Relaxed point defects in HgZnSi2As4 (I-4)

Each is one defect in a periodic cell, named by the atoms that it adds and removes. Nearby atoms may have rearranged, and its site needn't be the most stable one. Unless it was free, the lattice is the bulk crystal's, which may come from another functional.

One Zn vacancy (As32Hg8Si16Zn7), relaxed in r2SCAN:
63
Lattice="-11.4932 0 0 0 -11.4932 0 17.2398 17.2398 11.001" pbc="T T T"
Si -2.854 -8.665 0.03
Si -8.639 -8.575 0.03
Hg -5.746 -5.747 0.011
Hg -5.747 0 0.011
Hg 0.09 -5.858 0.125
Hg -0.09 0.111 0.125
As -4.16 -7.254 1.435
As -1.582 -4.26 1.42
As -7.335 -4.232 1.432
As -4.158 -1.514 1.432
As 1.582 -1.487 1.42
As -7.333 1.507 1.435
As 1.538 -7.403 1.621
As -1.538 1.657 1.621
Si 2.858 -5.768 2.723
Zn 0 -2.873 2.737
Si -2.858 0.021 2.723
Si -2.852 -5.762 2.778
Zn -5.747 -2.873 2.75
Si 2.852 0.016 2.778
Zn -5.747 2.873 2.764
As 1.216 1.336 3.879
As -1.216 4.411 3.879
As -4.388 -4.462 4.068
As 1.366 -4.459 4.065
As -1.366 -1.287 4.065
As 4.388 -1.285 4.068
As -4.36 1.292 4.081
As 4.36 4.455 4.081
Hg 2.762 2.784 5.375
Hg -2.762 2.963 5.375
Hg -2.873 -2.873 5.489
Hg 2.873 -2.874 5.489
Si 0.045 0.019 5.47
Si 5.748 0.013 5.512
Si -0.045 5.727 5.47
Si 5.745 5.734 5.512
As 4.425 1.396 6.909
As 10.204 1.38 6.896
As 1.29 4.366 6.896
As 7.068 4.35 6.909
As 4.457 7.116 6.939
As 10.194 7.116 6.936
As 1.3 10.124 6.936
As 7.036 10.124 6.939
Si 11.493 2.873 8.231
Zn 2.867 5.726 8.241
Zn 8.626 11.514 8.241
Si 5.747 2.873 8.251
Zn 8.599 5.753 8.261
Si 5.747 8.62 8.271
Si 11.493 8.62 8.251
Zn 2.894 11.487 8.261
As 4.27 4.195 9.592
As 9.989 4.163 9.563
As 7.239 7.33 9.605
As 12.997 7.32 9.565
As 4.254 9.91 9.605
As 9.989 9.919 9.565
As 7.224 13.045 9.592
As 12.997 13.077 9.563
Si 8.607 14.368 10.99
Si 14.379 14.365 10.99
